Relaxed surfaces of TiSc2N3 (C2/m)

Miller indices refer to the conventional cell with roughly a = 5.4 Å, b = 9.3 Å, c = 5.4 Å, beta = 109.5°. A slab's termination, or an adsorbate's site, needn't be the most stable one. Unless it was free, the lattice is the bulk crystal's, which may come from another functional.

A (111) slab (18 N, 12 Sc and 6 Ti atoms), relaxed in RPBE with the first 12 atoms held:
36
Lattice="5.4337 0 0 -1.8096 8.1088 0 0 0 22.9555" pbc="T T F"
N 3.15 3.442 10.431
Sc 2.266 1.409 10.498
Sc 4.078 5.463 10.498
N -0.428 7.484 10.564
N 4.098 0.534 11.507
Sc -0.45 2.622 11.491
N 0.498 4.683 11.453
Ti 1.359 6.678 11.492
N 1.318 1.776 12.524
Sc 2.266 3.837 12.485
N 3.152 5.925 12.469
Ti -1.352 7.89 12.484
N -1.225 7.827 7.51
Sc 1.471 1.768 7.559
N 2.408 3.788 7.635
Sc 3.333 5.804 7.592
N 3.143 1.11 8.517
N -0.455 4.992 8.523
Sc 0.41 7.118 8.6
Ti 3.934 3.082 8.685
Sc 4.961 0.213 9.398
N 0.424 2.285 9.373
Ti 1.297 4.264 9.391
N 2.25 6.233 9.414
Sc 3.22 0.973 13.568
N 4.082 3.02 13.643
Sc -0.431 5.037 13.569
N 0.424 7.084 13.558
Ti 0.577 2.132 14.325
N 5.07 0.203 14.439
Sc 2.313 6.257 14.394
N 1.417 4.156 14.463
Ti 3.007 3.531 15.264
N 2.067 1.55 15.438
Sc -0.576 7.564 15.405
N 3.872 5.345 15.486

A (111) slab (18 N, 12 Sc and 6 Ti atoms), relaxed in RPBE with the first 20 atoms held:
36
Lattice="5.4337 0 0 -1.8096 8.1088 0 0 0 22.9555" pbc="T T F"
Sc 1.471 1.768 6.309
Sc 3.333 5.804 6.342
N -1.225 7.827 6.26
N 2.408 3.788 6.385
N 3.143 1.11 7.267
N -0.455 4.992 7.273
Ti 3.934 3.082 7.435
Sc 0.41 7.118 7.35
Sc 4.961 0.213 8.148
N 0.424 2.285 8.123
Ti 1.297 4.264 8.141
N 2.25 6.233 8.164
Sc 2.266 1.409 9.248
N 3.15 3.442 9.181
Sc 4.078 5.463 9.248
N -0.428 7.484 9.314
Sc -0.45 2.622 10.241
N 0.498 4.683 10.203
Ti 1.359 6.678 10.242
N 4.098 0.534 10.257
Sc 2.259 3.863 11.131
N 1.334 1.781 11.245
N 3.15 5.923 11.199
Ti -1.358 7.864 11.169
Sc 3.227 0.972 12.295
Sc -0.424 5.033 12.303
N 0.431 7.08 12.283
N 4.09 3.018 12.362
Ti 0.589 2.132 13.034
Sc 2.315 6.253 13.122
N 5.075 0.204 13.162
N 1.423 4.152 13.165
Ti 3.009 3.526 13.964
Sc -0.574 7.567 14.121
N 2.074 1.555 14.15
N 3.874 5.34 14.205

A (111) slab with O added as an adsorbate (18 N, 1 O, 12 Sc and 6 Ti atoms), relaxed in RPBE with the first 20 atoms held:
37
Lattice="5.4337 0 0 -1.8096 8.1088 0 0 0 22.9555" pbc="T T F"
Sc 1.471 1.768 6.309
Sc 3.333 5.804 6.342
N -1.225 7.827 6.26
N 2.408 3.788 6.385
N 3.143 1.11 7.267
N -0.455 4.992 7.273
Ti 3.934 3.082 7.435
Sc 0.41 7.118 7.35
Sc 4.961 0.213 8.148
N 0.424 2.285 8.123
Ti 1.297 4.264 8.141
N 2.25 6.233 8.164
Sc 2.266 1.409 9.248
N 3.15 3.442 9.181
Sc 4.078 5.463 9.248
N -0.428 7.484 9.314
Sc -0.45 2.622 10.241
N 0.498 4.683 10.203
Ti 1.359 6.678 10.242
N 4.098 0.534 10.257
Sc 2.251 3.902 11.14
N 1.332 1.775 11.245
N 3.134 5.955 11.181
Ti -1.398 7.823 11.228
N 0.407 7.076 12.204
Sc 3.222 0.966 12.289
N 4.073 3.014 12.328
Sc -0.453 5.036 12.339
Ti 0.582 2.082 13.034
N 5.107 0.241 13.078
N 1.407 4.142 13.141
Sc 2.217 6.318 13.45
Ti 2.99 3.52 13.955
N 2.073 1.608 14.092
N 3.868 5.233 14.159
Sc -0.41 7.519 14.337
O 1.21 6.878 15.025

A (111) slab with O added as an adsorbate (18 N, 1 O, 12 Sc and 6 Ti atoms), relaxed in RPBE with the first 20 atoms held:
37
Lattice="5.4337 0 0 -1.8096 8.1088 0 0 0 22.9555" pbc="T T F"
N 3.872 5.345 6.219
N 2.067 1.55 6.267
Sc -0.576 7.564 6.301
Ti 3.007 3.531 6.442
N 1.417 4.156 7.243
N 5.07 0.203 7.266
Sc 2.313 6.257 7.312
Ti 0.577 2.132 7.381
Sc 3.22 0.973 8.138
N 4.082 3.02 8.063
Sc -0.431 5.037 8.136
N 0.424 7.084 8.147
N 1.318 1.776 9.181
Sc 2.266 3.837 9.22
N 3.152 5.925 9.236
Ti -1.352 7.89 9.221
N 4.098 0.534 10.198
Sc -0.45 2.622 10.214
Ti 1.359 6.678 10.213
N 0.498 4.683 10.253
N -0.391 7.481 11.126
Sc 2.292 1.435 11.197
N 3.174 3.425 11.156
Sc 4.1 5.419 11.158
Sc 4.98 0.176 12.279
N 0.453 2.263 12.256
N 2.274 6.203 12.251
Ti 1.358 4.265 12.353
N 3.164 1.066 13.147
N -0.371 5.029 13.117
Sc 0.453 7.153 13.108
Ti 4.082 2.89 13.386
N 2.396 3.811 13.956
Sc 3.416 5.77 14.094
N -1.228 7.747 14.113
Sc 1.286 1.814 14.24
O -0.428 2.596 14.905

A (111) slab with O added as an adsorbate (18 N, 1 O, 12 Sc and 6 Ti atoms), relaxed in RPBE with the first 20 atoms held:
37
Lattice="5.4337 0 0 -1.8096 8.1088 0 0 0 22.9555" pbc="T T F"
Sc 1.471 1.768 6.309
Sc 3.333 5.804 6.342
N -1.225 7.827 6.26
N 2.408 3.788 6.385
N 3.143 1.11 7.267
N -0.455 4.992 7.273
Ti 3.934 3.082 7.435
Sc 0.41 7.118 7.35
Sc 4.961 0.213 8.148
N 0.424 2.285 8.123
Ti 1.297 4.264 8.141
N 2.25 6.233 8.164
Sc 2.266 1.409 9.248
N 3.15 3.442 9.181
Sc 4.078 5.463 9.248
N -0.428 7.484 9.314
Sc -0.45 2.622 10.241
N 0.498 4.683 10.203
Ti 1.359 6.678 10.242
N 4.098 0.534 10.257
N 1.309 1.768 11.207
Sc 2.227 3.818 11.188
N 3.123 5.92 11.181
Ti -1.39 7.944 11.184
Sc -0.418 5.068 12.246
Sc 3.175 0.986 12.32
N 4.062 3.062 12.284
N 0.413 7.099 12.258
N 5.038 0.135 13.082
Sc 2.288 6.204 13.118
N 1.425 4.159 13.193
Ti 0.529 2.336 13.456
N 2.05 1.444 14.119
Ti 3.325 3.512 14.064
N 3.925 5.416 14.113
Sc -0.627 7.565 14.107
O 4.78 2.668 14.872
